Relaxed point defects in Sr3Ga2P4 (C2/c)

Each is one defect in a periodic cell, named by the atoms that it adds and removes. Nearby atoms may have rearranged, and its site needn't be the most stable one. Unless it was free, the lattice is the bulk crystal's, which may come from another functional.

One P vacancy (Ga12P23Sr18, charge +3), relaxed in r2SCAN+rVV10:
53
Lattice="0 -10.1873 0 -6.5832 -5.0937 -6.6479 13.1512 0 -6.5642" pbc="T T T"
Sr 6.503 -14.262 -11.576
P 2.042 -10.905 -10.56
Ga 3.88 -6.303 -10.504
P 8.627 -5.882 -10.302
Sr 8.203 -8.873 -10.16
P 1.561 -6.92 -10.153
Sr 1.546 -13.985 -10.029
P 8.128 -12.015 -9.946
P 5.046 -8.35 -9.766
Ga 9.371 -3.781 -9.821
Sr 4.92 -11.472 -9.505
Ga 2.731 -8.906 -9.393
P 4.472 -4.255 -9.426
Sr -0.032 -11.156 -8.265
Sr 6.488 -6.144 -8.22
P 2.127 -9.379 -7.164
Ga 10.479 -9.033 -7.216
Ga 3.88 -3.88 -7.151
P -4.5 -14.433 -7.093
Ga -2.702 -8.941 -7.11
Sr -4.928 -11.491 -7.019
Sr 1.61 -6.44 -6.868
Sr 8.146 -11.443 -6.753
P 1.57 -3.278 -6.811
P -5.032 -8.352 -6.738
P 8.138 -8.436 -6.726
P 11.586 -6.902 -6.522
P 5.035 -12.02 -6.427
P -1.584 -6.888 -6.427
Sr -1.584 -3.764 -6.448
Sr 4.92 -8.88 -6.186
Sr 11.66 -3.792 -6.245
Ga 2.694 -11.427 -6.074
P -2.117 -11.024 -6.116
Ga -3.892 -6.303 -6.069
P 4.484 -5.925 -6.077
P 11.035 -0.892 -6.129
Ga 9.417 -6.733 -5.816
Sr 0.04 -9.195 -4.993
Sr 6.408 -4.044 -4.827
Ga -2.675 -11.363 -3.865
P 2.113 -11.017 -3.808
Ga 3.877 -6.324 -3.804
Sr 1.627 -3.771 -3.642
P 1.566 -6.916 -3.489
Sr -1.573 -6.401 -3.152
P -1.55 -3.266 -3.159
P 5.007 -8.365 -3.069
P -2.072 -9.333 -2.869
Sr 4.932 -1.306 -2.949
Ga 2.675 -8.961 -2.73
P 4.43 -4.259 -2.733
Sr 0.036 -0.987 -1.674

One P vacancy (Ga12P23Sr18, charge +1), relaxed in r2SCAN+rVV10:
53
Lattice="0 -10.1873 0 -6.5832 -5.0937 -6.6479 13.1512 0 -6.5642" pbc="T T T"
Sr 6.572 -14.269 -11.551
P 2.083 -10.971 -10.486
Ga 3.897 -6.319 -10.479
P 8.655 -5.928 -10.332
Sr 1.613 -13.937 -10.18
Sr 8.179 -8.888 -10.147
P 1.567 -6.912 -10.144
P 8.126 -12.041 -9.934
P 5.028 -8.364 -9.763
Sr 4.932 -11.494 -9.642
Ga 2.696 -8.949 -9.386
P 4.483 -4.262 -9.419
Ga 9.271 -3.898 -9.283
Sr -0.007 -11.201 -8.276
Sr 6.555 -6.101 -8.25
Ga -2.696 -8.97 -7.153
Ga 3.892 -3.877 -7.154
P -4.483 -14.439 -7.117
P 2.106 -9.364 -7.125
Ga 10.459 -8.937 -7.138
Sr -4.98 -11.508 -6.958
Sr 1.615 -6.421 -6.897
Sr 8.183 -11.444 -6.827
P -5.025 -8.375 -6.756
P 8.135 -8.369 -6.755
P 1.577 -3.292 -6.769
P 5.036 -12.015 -6.453
P -1.58 -6.908 -6.462
P 11.566 -6.876 -6.451
Sr -1.602 -3.784 -6.356
Sr 4.964 -8.883 -6.302
Sr 11.552 -3.79 -6.317
Ga 9.212 -6.208 -6.16
Ga 2.699 -11.427 -6.065
P -2.118 -11.044 -6.107
Ga -3.893 -6.309 -6.064
P 4.5 -5.935 -6.105
P 11.045 -0.843 -6.092
Sr 0.011 -9.198 -4.969
Sr 6.556 -4.092 -4.929
Ga -2.714 -11.437 -3.838
P 2.108 -11.027 -3.797
Ga 3.897 -6.334 -3.841
Sr 1.615 -3.789 -3.56
P 1.573 -6.915 -3.477
P 5.025 -8.384 -3.119
Sr -1.598 -6.436 -3.088
P -1.585 -3.302 -3.083
Sr 4.974 -1.311 -3.017
P -2.1 -9.368 -2.832
P 4.483 -4.274 -2.78
Ga 2.7 -8.966 -2.739
Sr 0.01 -0.992 -1.651

One P vacancy (Ga12P23Sr18, charge -1), relaxed in r2SCAN+rVV10:
53
Lattice="0 -10.1873 0 -6.5832 -5.0937 -6.6479 13.1512 0 -6.5642" pbc="T T T"
Sr 6.595 -14.282 -11.556
Ga 3.897 -6.336 -10.473
Sr 1.636 -13.972 -10.275
P 2.101 -11.054 -10.333
P 8.706 -5.848 -10.32
P 8.049 -11.849 -10.201
Sr 8.153 -8.811 -10.2
P 1.572 -6.948 -10.121
Sr 4.986 -11.487 -9.79
P 5.009 -8.365 -9.773
P 4.499 -4.276 -9.417
Ga 2.693 -8.991 -9.32
Ga 9.18 -3.735 -9.024
Sr 0.005 -11.234 -8.246
Sr 6.652 -6.084 -8.22
Ga -2.686 -8.97 -7.185
Ga 3.899 -3.886 -7.161
P -4.469 -14.438 -7.126
P 2.104 -9.361 -7.058
Ga 10.412 -8.923 -7.115
Sr 8.177 -11.511 -7.02
Sr 1.623 -6.419 -6.879
Sr -5.011 -11.495 -6.828
P 8.066 -8.495 -6.761
P -5.019 -8.365 -6.796
P 1.584 -3.314 -6.716
P 5.048 -12.037 -6.478
P -1.561 -6.912 -6.476
Sr 5.002 -8.904 -6.371
P 11.547 -6.89 -6.416
Sr 11.367 -3.817 -6.441
Sr -1.619 -3.784 -6.254
P -2.095 -11.034 -6.129
Ga 9.075 -6.205 -6.122
P 4.521 -5.948 -6.12
P 11.026 -0.842 -6.09
Ga 2.713 -11.442 -6.04
Ga -3.887 -6.307 -6.039
Sr -0.001 -9.199 -4.937
Sr 6.648 -4.151 -4.945
Ga -2.738 -11.437 -3.863
Ga 3.915 -6.334 -3.858
P 2.135 -11.026 -3.773
P 1.59 -6.909 -3.459
Sr 1.615 -3.781 -3.495
P 5.044 -8.39 -3.149
P -1.516 -3.265 -3.121
Sr -1.607 -6.405 -3.037
Sr 5.008 -1.322 -3.039
P -2.124 -9.359 -2.821
P 4.527 -4.276 -2.807
Ga 2.727 -8.963 -2.732
Sr -0.004 -0.986 -1.651

One P vacancy (Ga12P23Sr18, charge +2, atomic moments summing to 0.3 μB), relaxed in r2SCAN+rVV10:
53
Lattice="0 -10.1873 0 -6.5832 -5.0937 -6.6479 13.1512 0 -6.5642" pbc="T T T"
Sr 6.517 -14.262 -11.573
P 2.071 -10.971 -10.456
Ga 3.898 -6.313 -10.483
P 8.636 -5.898 -10.329
Sr 1.592 -13.964 -10.102
Sr 8.186 -8.873 -10.144
P 1.573 -6.921 -10.146
P 8.129 -12.019 -9.962
P 5.039 -8.36 -9.76
Ga 9.344 -3.81 -9.682
Sr 4.927 -11.489 -9.568
Ga 2.714 -8.932 -9.379
P 4.489 -4.264 -9.411
Sr -0.022 -11.18 -8.255
Sr 6.539 -6.12 -8.217
Ga 10.458 -8.976 -7.164
P -4.496 -14.437 -7.103
P 2.118 -9.37 -7.131
Ga -2.701 -8.952 -7.137
Ga 3.89 -3.884 -7.143
Sr -4.963 -11.497 -6.988
Sr 1.616 -6.432 -6.888
Sr 8.161 -11.458 -6.782
P 1.575 -3.291 -6.789
P -5.035 -8.361 -6.747
P 8.129 -8.414 -6.728
P -1.583 -6.895 -6.45
P 11.552 -6.886 -6.472
P 5.037 -12.025 -6.431
Sr -1.59 -3.775 -6.429
Sr 11.584 -3.799 -6.269
Sr 4.949 -8.884 -6.245
Ga 2.698 -11.43 -6.068
P -2.122 -11.029 -6.113
Ga -3.891 -6.308 -6.078
P 4.492 -5.936 -6.083
P 11.035 -0.867 -6.109
Ga 9.264 -6.438 -5.987
Sr 0.023 -9.194 -4.979
Sr 6.516 -4.091 -4.881
Ga -2.687 -11.372 -3.856
P 2.11 -11.023 -3.8
Ga 3.885 -6.333 -3.817
Sr 1.633 -3.784 -3.615
P 1.564 -6.916 -3.481
P 5.013 -8.38 -3.089
Sr -1.586 -6.412 -3.114
P -1.559 -3.273 -3.141
Sr 4.963 -1.318 -3.004
P -2.086 -9.337 -2.84
P 4.465 -4.268 -2.76
Ga 2.683 -8.964 -2.732
Sr 0.021 -0.988 -1.662

One Sr vacancy (Ga12P24Sr17, charge -2), relaxed in r2SCAN+rVV10:
53
Lattice="0 -10.1873 0 -6.5832 -5.0937 -6.6479 13.1512 0 -6.5642" pbc="T T T"
Sr 6.56 -14.301 -11.585
P 2.108 -10.988 -10.476
Ga 3.851 -6.334 -10.455
Sr 1.629 -14.028 -10.382
P 8.667 -5.949 -10.402
P 8.157 -12.027 -10.257
Sr 8.155 -8.935 -9.944
P 1.571 -6.896 -9.865
P 5.007 -8.386 -9.71
Sr 5.015 -11.516 -9.626
P 4.456 -4.251 -9.412
Ga 9.252 -3.831 -9.379
Ga 2.68 -8.98 -9.303
Sr 0.038 -11.21 -8.348
Sr 6.585 -6.048 -8.249
P -4.481 -14.468 -7.15
Ga -2.675 -8.975 -7.225
P 2.072 -9.368 -7.055
Ga 10.383 -9.042 -7.108
P 8.679 -4.169 -7.14
Ga 3.859 -3.859 -7.138
Sr -4.979 -11.517 -6.852
P -5.001 -8.413 -6.777
P 8.143 -8.308 -6.776
Sr 1.633 -6.402 -6.791
P 1.519 -3.312 -6.733
P -1.571 -6.913 -6.476
P 4.906 -11.98 -6.443
Sr 5.04 -8.924 -6.409
P 11.586 -6.915 -6.441
Sr -1.613 -3.787 -6.363
Sr 11.479 -3.763 -6.256
P -2.046 -11.031 -6.193
Ga 9.248 -6.258 -6.152
Ga -3.9 -6.351 -6.086
P 4.545 -5.914 -6.097
Ga 2.641 -11.436 -6.012
P 11.021 -0.856 -6.049
Sr -0.013 -9.204 -4.951
Sr 6.712 -3.833 -5.047
Ga -2.689 -11.42 -3.933
Ga 3.911 -6.317 -3.87
P 2.065 -11.038 -3.741
P 1.574 -6.909 -3.454
Sr 1.61 -3.788 -3.517
P 5.018 -8.39 -3.185
P -1.543 -3.292 -3.199
Sr -1.638 -6.413 -3.016
Sr 4.976 -1.309 -3.017
P -2.097 -9.38 -2.827
P 4.518 -4.254 -2.85
Ga 2.694 -8.97 -2.75
Sr -0.059 -1.03 -1.607

One Ga vacancy (Ga11P24Sr18, charge -3), relaxed in r2SCAN+rVV10:
53
Lattice="0 -10.1873 0 -6.5832 -5.0937 -6.6479 13.1512 0 -6.5642" pbc="T T T"
Sr 6.675 -14.271 -11.506
Ga 3.862 -6.333 -10.45
P 8.634 -5.961 -10.519
P 7.971 -11.757 -10.279
P 2.074 -11.064 -10.276
Sr 8.175 -8.816 -10.347
Sr 1.607 -14.004 -10.231
P 1.55 -6.911 -9.975
Sr 5.012 -11.491 -9.767
P 4.977 -8.375 -9.75
P 4.473 -4.263 -9.434
Ga 2.67 -8.977 -9.289
Sr 6.69 -6.069 -8.314
Sr -0.042 -11.251 -8.206
P -4.445 -14.453 -7.173
Sr 8.28 -11.621 -7.233
Ga -2.673 -9.011 -7.212
Ga 3.909 -3.868 -7.175
Ga 10.437 -8.948 -7.083
P 8.712 -4.337 -7.075
P 2.072 -9.355 -7.035
P -5.006 -8.442 -6.958
Sr -4.992 -11.513 -6.855
Sr 1.61 -6.4 -6.804
P 8.117 -8.401 -6.69
P 1.586 -3.303 -6.714
P 5.038 -11.998 -6.489
P -1.563 -6.93 -6.521
Sr 5.011 -8.883 -6.406
Sr 11.515 -3.765 -6.413
P 11.55 -6.918 -6.327
P -2.1 -11.044 -6.078
Ga -3.927 -6.393 -6.125
P 4.534 -5.928 -6.145
Sr -1.672 -3.822 -6.084
P 11.048 -0.826 -6.051
Ga 2.714 -11.422 -6.037
Ga 9.2 -6.284 -5.928
Sr 6.683 -4.073 -4.956
Sr -0.062 -9.141 -4.884
Ga 3.915 -6.306 -3.893
Ga -2.799 -11.561 -3.781
P 2.14 -10.991 -3.787
P 1.582 -6.879 -3.47
Sr 1.606 -3.752 -3.489
P 5.052 -8.367 -3.202
P -1.361 -3.204 -3.116
Sr 4.992 -1.298 -3.003
P -2.162 -9.364 -2.791
Ga 2.73 -8.928 -2.767
Sr -1.913 -6.241 -2.833
P 4.55 -4.273 -2.826
Sr -0.014 -0.965 -1.67

One interstitial P atom (Ga12P25Sr18, charge +1), relaxed in r2SCAN+rVV10:
55
Lattice="0 -10.1873 0 -6.5832 -5.0937 -6.6479 13.1512 0 -6.5642" pbc="T T T"
P 6.794 -11.335 -11.758
Sr 6.623 -14.386 -11.591
Sr 8.115 -8.926 -10.354
Ga 3.886 -6.301 -10.413
P 8.689 -6.001 -10.433
P 2.054 -10.988 -10.343
Sr 1.611 -13.947 -10.099
P 1.537 -6.884 -10.087
P 7.969 -12.084 -9.871
P 4.981 -8.328 -9.667
Sr 4.851 -11.447 -9.398
P 4.516 -4.238 -9.421
Ga 2.664 -8.916 -9.346
Ga 9.285 -4.031 -9.305
Sr 6.63 -6.117 -8.25
Sr -0.052 -11.184 -8.243
Sr -4.637 -11.449 -7.508
P -4.504 -14.41 -7.205
Ga 3.909 -3.869 -7.156
P 2.093 -9.364 -7.097
Ga 10.445 -9.113 -7.112
Ga -2.681 -8.918 -7.137
P 8.736 -4.282 -7.03
P -4.989 -8.304 -6.9
Sr 1.621 -6.431 -6.909
P 1.569 -3.293 -6.806
Sr 8.144 -11.518 -6.669
P 8.225 -8.368 -6.671
P -1.551 -6.886 -6.474
Sr -1.619 -3.786 -6.396
P 5.004 -12.007 -6.34
Sr 4.968 -8.85 -6.315
P 11.608 -6.952 -6.297
Ga -3.883 -6.286 -6.185
Sr 11.632 -3.816 -6.184
Ga 2.675 -11.426 -6.07
P -2.128 -11.02 -6.07
P 4.515 -5.925 -6.139
P 11.073 -0.906 -6.048
Ga 9.253 -6.329 -5.897
Sr -0.001 -9.222 -4.976
Sr 6.558 -4.122 -4.905
Ga -2.754 -11.475 -3.851
Ga 3.907 -6.337 -3.912
P 2.077 -11.041 -3.814
P 1.562 -6.947 -3.732
Sr 1.584 -3.758 -3.669
Sr -1.586 -6.467 -3.174
P -1.618 -3.324 -3.173
P 5.006 -8.374 -3.131
Sr 4.954 -1.337 -3.035
P -2.17 -9.398 -2.83
Ga 2.687 -8.991 -2.837
P 4.419 -4.299 -2.772
Sr -0.037 -1.029 -1.674

One interstitial P atom (Ga12P25Sr18, charge +3), loosely relaxed in r2SCAN+rVV10:
55
Lattice="0 -10.1873 0 -6.5832 -5.0937 -6.6479 13.1512 0 -6.5642" pbc="T T T"
P 6.217 -7.037 -11.582
Sr 6.672 -14.23 -11.475
P 2.063 -11.033 -10.467
Ga 3.682 -6.247 -10.375
P 8.869 -5.892 -10.258
Sr 1.553 -13.941 -10.122
P 5.113 -8.284 -10.09
P 1.454 -6.912 -10.085
P 8.205 -11.979 -10.031
Sr 8.35 -8.92 -9.882
Sr 4.945 -11.463 -9.664
Ga 2.486 -8.976 -9.484
P 4.456 -4.257 -9.445
Ga 9.323 -3.831 -9.315
Sr 0.007 -11.195 -8.291
Sr 6.557 -6.127 -8.324
P 2.221 -9.336 -7.189
Ga -2.317 -8.952 -7.206
Ga 3.884 -3.872 -7.181
P -4.502 -14.431 -7.108
Ga 10.588 -8.954 -7.136
P 8.57 -4.307 -7.094
Sr 8.083 -11.587 -6.851
Sr -4.977 -11.434 -6.915
Sr 1.601 -6.418 -6.905
P 1.556 -3.275 -6.85
P 8.232 -8.49 -6.699
Sr 11.391 -3.998 -6.67
P 5.003 -12.012 -6.486
P -1.594 -6.884 -6.46
P 11.601 -6.944 -6.381
Sr -1.63 -3.734 -6.39
P -5.455 -8.148 -6.282
Ga 2.711 -11.428 -6.111
P -2.113 -10.958 -6.119
Sr 5.018 -8.891 -6.131
Ga 9.242 -6.367 -6.074
P 4.461 -5.956 -6.136
Ga -3.881 -6.256 -5.969
P 10.991 -0.992 -6.023
Sr 0.119 -9.203 -4.957
Sr 6.496 -4.114 -4.989
Ga 3.888 -6.355 -3.85
Ga -2.624 -11.395 -3.829
P 2.131 -11.024 -3.817
Sr 1.604 -3.781 -3.814
P 1.591 -6.907 -3.464
P -1.484 -3.26 -3.189
P 5.016 -8.366 -3.061
Sr -1.466 -6.419 -3.126
Sr 4.944 -1.31 -3.007
P -1.948 -9.368 -2.793
P 4.408 -4.247 -2.808
Ga 2.69 -8.962 -2.714
Sr 0.059 -1.02 -1.67

One interstitial P atom (Ga12P25Sr18, charge -1), loosely relaxed in r2SCAN+rVV10:
55
Lattice="0 -10.1873 0 -6.5832 -5.0937 -6.6479 13.1512 0 -6.5642" pbc="T T T"
Sr 6.556 -14.219 -11.569
P 6.997 -11.451 -11.137
P 2.114 -11.047 -10.403
Ga 3.903 -6.325 -10.396
P 8.7 -5.942 -10.417
Sr 1.645 -13.981 -10.151
Sr 8.241 -8.931 -10.211
P 1.551 -6.918 -10.016
P 8.477 -11.953 -9.597
P 4.991 -8.326 -9.631
Ga 2.689 -8.967 -9.352
P 4.5 -4.26 -9.365
Sr 4.818 -11.477 -9.26
Ga 9.376 -3.983 -9.266
Sr 0.031 -11.232 -8.252
Sr 6.647 -6.121 -8.259
Sr -4.897 -11.492 -7.194
Ga 10.458 -9.063 -7.184
P -4.438 -14.437 -7.133
P 2.14 -9.405 -7.083
Ga -2.628 -8.979 -7.149
Ga 3.92 -3.899 -7.094
P 8.729 -4.309 -7.021
Sr 1.651 -6.452 -6.852
P -4.915 -8.342 -6.827
P 8.141 -8.463 -6.699
P 11.488 -6.989 -6.731
P 1.596 -3.32 -6.728
Sr 8.214 -1.353 -6.583
P -1.498 -6.92 -6.484
P 5.027 -12.043 -6.253
Sr 5.017 -8.872 -6.287
Sr -1.576 -3.795 -6.326
P -2.078 -11.071 -6.129
Ga -3.834 -6.314 -6.12
P 4.543 -5.954 -6.098
Sr 11.681 -3.987 -6.055
Ga 2.701 -11.451 -5.992
Ga 9.296 -6.396 -6.049
P 11.096 -0.923 -6.021
Sr 0.043 -9.255 -4.959
Sr 6.622 -4.151 -4.91
Ga 3.948 -6.358 -3.852
Ga -2.508 -11.457 -3.833
P 2.111 -11.048 -3.743
P 1.623 -6.953 -3.599
Sr 1.647 -3.793 -3.546
Sr -1.559 -6.449 -3.197
P 5.065 -8.411 -3.116
P -1.446 -3.374 -3.148
Sr 4.996 -1.352 -2.999
P -1.966 -9.385 -2.832
P 4.522 -4.313 -2.773
Ga 2.729 -8.986 -2.748
Sr 0.013 -1.062 -1.571

One interstitial P atom (Ga12P25Sr18, charge -3), loosely relaxed in r2SCAN+rVV10:
55
Lattice="0 -10.1873 0 -6.5832 -5.0937 -6.6479 13.1512 0 -6.5642" pbc="T T T"
Sr 6.566 -14.254 -11.56
P 6.524 -6.882 -11.538
Ga 3.998 -6.369 -10.574
Sr 1.587 -14.05 -10.363
P 2.002 -11.085 -10.425
P 8.92 -5.821 -10.291
P 8.209 -11.983 -10.068
Sr 8.183 -8.869 -10.133
P 1.526 -6.944 -10.057
Sr 4.901 -11.524 -9.704
P 4.81 -8.517 -9.665
P 4.392 -4.248 -9.454
Ga 2.557 -9.032 -9.293
Ga 9.444 -3.815 -9.319
Sr 6.551 -6.099 -8.502
Sr 0.003 -11.283 -8.28
Ga -2.551 -9.02 -7.242
Ga 10.259 -8.894 -7.193
Ga 3.836 -3.868 -7.185
P -4.41 -14.425 -7.103
P 8.627 -4.223 -7.13
P 1.97 -9.398 -7.033
Sr 8.025 -11.486 -6.931
Sr 1.578 -6.419 -6.917
Sr -4.911 -11.504 -6.833
P -4.799 -8.482 -6.827
P 7.939 -8.268 -6.822
P 1.549 -3.305 -6.663
P 4.96 -11.993 -6.474
P -1.51 -6.925 -6.509
Sr 4.9 -8.857 -6.437
P 11.503 -6.873 -6.417
P 4.464 -5.935 -6.195
Sr -1.572 -3.845 -6.221
Sr 11.477 -3.772 -6.242
P 10.764 -0.72 -6.236
P -2 -11.084 -6.126
Ga 9.177 -6.283 -6.074
Ga 2.646 -11.425 -5.976
Ga -3.93 -6.353 -6.02
Sr 6.584 -4.114 -5.013
Sr 0.013 -9.197 -4.882
Ga 3.937 -6.331 -3.92
Ga -2.603 -11.373 -3.838
P 2.116 -11.018 -3.695
P 1.622 -6.902 -3.421
Sr 1.675 -3.76 -3.434
P 5.063 -8.392 -3.218
P -1.364 -3.175 -3.099
Sr -1.48 -6.379 -2.993
Sr 5.013 -1.325 -3.024
P 4.604 -4.305 -2.864
P -2.048 -9.302 -2.809
Ga 2.753 -8.956 -2.708
Sr 0.01 -1.018 -1.399

One interstitial P atom (Ga12P25Sr18, charge +2, atomic moments summing to 0.5 μB), relaxed in r2SCAN+rVV10:
55
Lattice="0 -10.1873 0 -6.5832 -5.0937 -6.6479 13.1512 0 -6.5642" pbc="T T T"
P 6.205 -7.152 -11.673
Sr 6.666 -14.266 -11.498
P 2.062 -11.04 -10.433
Ga 3.735 -6.28 -10.378
P 8.856 -5.883 -10.273
Sr 1.555 -13.944 -10.118
P 1.492 -6.922 -10.082
P 8.178 -11.987 -10.017
Sr 8.281 -8.904 -9.931
P 5.013 -8.35 -9.872
Sr 4.954 -11.488 -9.684
P 4.462 -4.26 -9.452
Ga 2.608 -8.987 -9.43
Ga 9.321 -3.83 -9.31
Sr -0.007 -11.165 -8.283
Sr 6.564 -6.118 -8.315
Ga -2.534 -8.909 -7.168
Ga 3.886 -3.866 -7.182
P -4.488 -14.418 -7.12
P 2.156 -9.344 -7.143
Ga 10.56 -8.94 -7.139
P 8.591 -4.304 -7.08
Sr -4.974 -11.441 -6.914
Sr 1.608 -6.416 -6.892
Sr 8.126 -11.576 -6.823
P 1.56 -3.272 -6.82
P 8.22 -8.475 -6.698
Sr 11.429 -4.003 -6.659
P 5.009 -12.008 -6.484
P -1.562 -6.871 -6.474
P -5.273 -8.204 -6.448
P 11.6 -6.947 -6.393
Sr -1.616 -3.726 -6.396
Sr 4.993 -8.878 -6.239
Ga 2.707 -11.417 -6.089
P -2.123 -10.958 -6.12
P 4.471 -5.938 -6.134
Ga 9.243 -6.364 -6.034
Ga -3.841 -6.237 -5.985
P 11.063 -0.991 -6.046
Sr 0.079 -9.197 -4.967
Sr 6.522 -4.12 -4.953
Ga 3.884 -6.328 -3.857
Ga -2.66 -11.394 -3.847
P 2.127 -11.018 -3.805
Sr 1.601 -3.769 -3.747
P 1.583 -6.899 -3.465
P -1.495 -3.251 -3.192
P 5.016 -8.355 -3.103
Sr -1.479 -6.416 -3.146
Sr 4.959 -1.301 -3.026
P -2.001 -9.363 -2.804
P 4.41 -4.238 -2.786
Ga 2.7 -8.953 -2.732
Sr 0.057 -0.999 -1.688

One interstitial Sr atom (Ga12P24Sr19, charge +2), loosely relaxed in r2SCAN+rVV10:
55
Lattice="0 -10.1873 0 -6.5832 -5.0937 -6.6479 13.1512 0 -6.5642" pbc="T T T"
Sr 6.576 -14.045 -11.56
Sr 6.58 -7.253 -11.563
P 2.087 -11.01 -10.405
Ga 3.783 -6.306 -10.415
P 8.706 -5.932 -10.371
Sr 1.569 -13.946 -10.072
P 1.52 -6.911 -10.067
P 8.151 -11.991 -9.996
Sr 4.928 -11.47 -9.609
Sr 8.297 -9.052 -9.614
P 4.951 -8.388 -9.588
P 4.488 -4.269 -9.439
Ga 9.249 -3.852 -9.351
Ga 2.605 -8.966 -9.33
Sr -0.006 -11.176 -8.274
Sr 6.517 -6.064 -8.133
Ga -2.61 -8.963 -7.22
Ga 3.894 -3.871 -7.156
P -4.503 -14.445 -7.121
P 2.079 -9.353 -7.085
Ga 10.48 -8.948 -7.111
P 8.601 -4.266 -7.098
Sr -4.937 -11.465 -6.958
P -4.952 -8.387 -6.972
Sr 1.601 -6.414 -6.859
Sr 11.414 -3.949 -6.841
P 1.579 -3.284 -6.796
Sr 8.107 -1.355 -6.663
P 8.164 -8.4 -6.636
P -1.534 -6.902 -6.494
P 11.568 -6.893 -6.471
Sr -1.579 -3.749 -6.466
P 5.009 -12.003 -6.449
Sr 4.932 -8.879 -6.25
Ga 2.696 -11.424 -6.08
P -2.093 -11.009 -6.144
Ga -3.792 -6.291 -6.147
P 4.453 -5.935 -6.083
P 11.02 -0.854 -6.094
Ga 9.257 -6.306 -6
Sr 0.038 -9.21 -4.983
Sr 6.552 -4.117 -4.925
Ga -2.69 -11.398 -3.908
P 2.129 -11.021 -3.814
Ga 3.879 -6.33 -3.822
Sr 1.648 -3.789 -3.643
P 1.563 -6.912 -3.467
P -1.584 -3.299 -3.253
Sr -1.531 -6.441 -3.247
P 5.009 -8.37 -3.093
Sr 4.982 -1.316 -3.061
P -2.034 -9.362 -2.811
P 4.502 -4.26 -2.821
Ga 2.69 -8.957 -2.745
Sr 0.047 -0.979 -1.775

One interstitial Sr atom (Ga12P24Sr19, charge +1, atomic moments summing to 0.4 μB), loosely relaxed in r2SCAN+rVV10:
55
Lattice="0 -10.1873 0 -6.5832 -5.0937 -6.6479 13.1512 0 -6.5642" pbc="T T T"
Sr 6.602 -14.046 -11.55
Sr 6.604 -7.286 -11.602
P 2.081 -11.016 -10.387
Ga 3.804 -6.296 -10.395
P 8.713 -5.899 -10.373
Sr 1.583 -13.95 -10.071
P 1.529 -6.911 -10.053
P 8.134 -11.973 -9.96
Sr 4.938 -11.452 -9.618
Sr 8.298 -9.028 -9.603
P 4.972 -8.365 -9.554
P 4.497 -4.248 -9.432
Ga 2.624 -8.967 -9.328
Ga 9.236 -3.839 -9.311
Sr -0.026 -11.181 -8.27
Sr 6.56 -6.04 -8.159
Ga -2.669 -8.963 -7.229
Ga 3.896 -3.863 -7.155
P -4.492 -14.427 -7.133
P 2.075 -9.363 -7.087
Ga 10.489 -8.959 -7.091
P -5.031 -8.446 -7.053
Sr -4.953 -11.477 -7.02
P 8.641 -4.248 -7.049
Sr 11.494 -3.963 -6.872
Sr 1.596 -6.427 -6.841
P 1.576 -3.291 -6.787
Sr 8.127 -1.357 -6.657
P 8.174 -8.396 -6.629
P -1.56 -6.9 -6.493
P 11.571 -6.905 -6.458
P 5.015 -11.994 -6.441
Sr -1.599 -3.746 -6.437
Sr 4.935 -8.868 -6.273
P -2.112 -11.012 -6.15
Ga 2.694 -11.427 -6.076
Ga -3.824 -6.299 -6.147
P 4.465 -5.937 -6.115
P 11.026 -0.857 -6.066
Ga 9.271 -6.304 -5.979
Sr 0.014 -9.221 -4.992
Sr 6.553 -4.127 -4.922
Ga -2.705 -11.398 -3.915
Ga 3.893 -6.335 -3.858
P 2.121 -11.024 -3.816
Sr 1.618 -3.796 -3.609
P 1.571 -6.928 -3.525
Sr -1.541 -6.43 -3.264
P -1.598 -3.28 -3.247
P 5.019 -8.379 -3.11
Sr 4.965 -1.332 -3.048
P -2.037 -9.36 -2.8
Ga 2.69 -8.958 -2.758
P 4.488 -4.277 -2.832
Sr 0.05 -0.968 -1.752

One interstitial Ga atom (Ga13P24Sr18, charge +3), relaxed in r2SCAN+rVV10:
55
Lattice="0 -10.1873 0 -6.5832 -5.0937 -6.6479 13.1512 0 -6.5642" pbc="T T T"
Sr 6.594 -13.98 -11.561
Ga 6.602 -7.062 -11.556
P 8.513 -5.994 -10.518
P 2.167 -11.016 -10.438
Ga 3.864 -6.254 -10.342
Sr 1.637 -13.937 -10.076
P 1.589 -6.899 -10.088
P 8.139 -12.01 -9.916
Sr 8.297 -9.063 -9.851
P 5.219 -8.296 -9.917
Ga 2.663 -8.945 -9.469
Sr 4.958 -11.438 -9.417
P 4.549 -4.232 -9.38
Ga 9.155 -3.885 -9.287
Sr 0.018 -11.154 -8.271
Sr 6.576 -6.128 -8.175
P -4.517 -14.411 -7.169
P 2.276 -9.348 -7.183
Ga 10.607 -8.98 -7.182
Sr -4.914 -11.441 -7.125
Ga -2.623 -8.943 -7.074
P 8.607 -4.331 -7.052
Ga 3.938 -3.867 -7.111
Sr 1.658 -6.425 -6.883
P 1.6 -3.275 -6.814
P 8.279 -8.492 -6.683
Sr 8.24 -1.391 -6.689
P -5.148 -8.294 -6.648
P 11.62 -6.917 -6.555
Sr 11.465 -3.981 -6.587
P -1.551 -6.888 -6.464
Sr -1.599 -3.743 -6.448
P 5.073 -12.019 -6.347
Ga -3.826 -6.248 -6.215
Ga 2.75 -11.431 -6.084
P -2.112 -11.015 -6.109
Sr 5.06 -8.875 -6.137
P 4.503 -5.941 -6.07
Ga 9.304 -6.389 -6.039
P 11.258 -0.909 -5.94
Sr 0.101 -9.225 -5.018
Sr 6.537 -4.128 -4.868
Ga -2.7 -11.481 -3.871
P 2.131 -11.027 -3.821
Ga 3.874 -6.333 -3.813
Sr 1.569 -3.783 -3.722
P 1.549 -6.924 -3.554
Sr -1.617 -6.481 -3.222
P -1.66 -3.391 -3.212
P 5.032 -8.36 -3.059
Sr 4.974 -1.33 -3.019
P -2 -9.432 -2.853
Ga 2.692 -8.955 -2.776
P 4.363 -4.259 -2.716
Sr 0.028 -1.041 -1.722
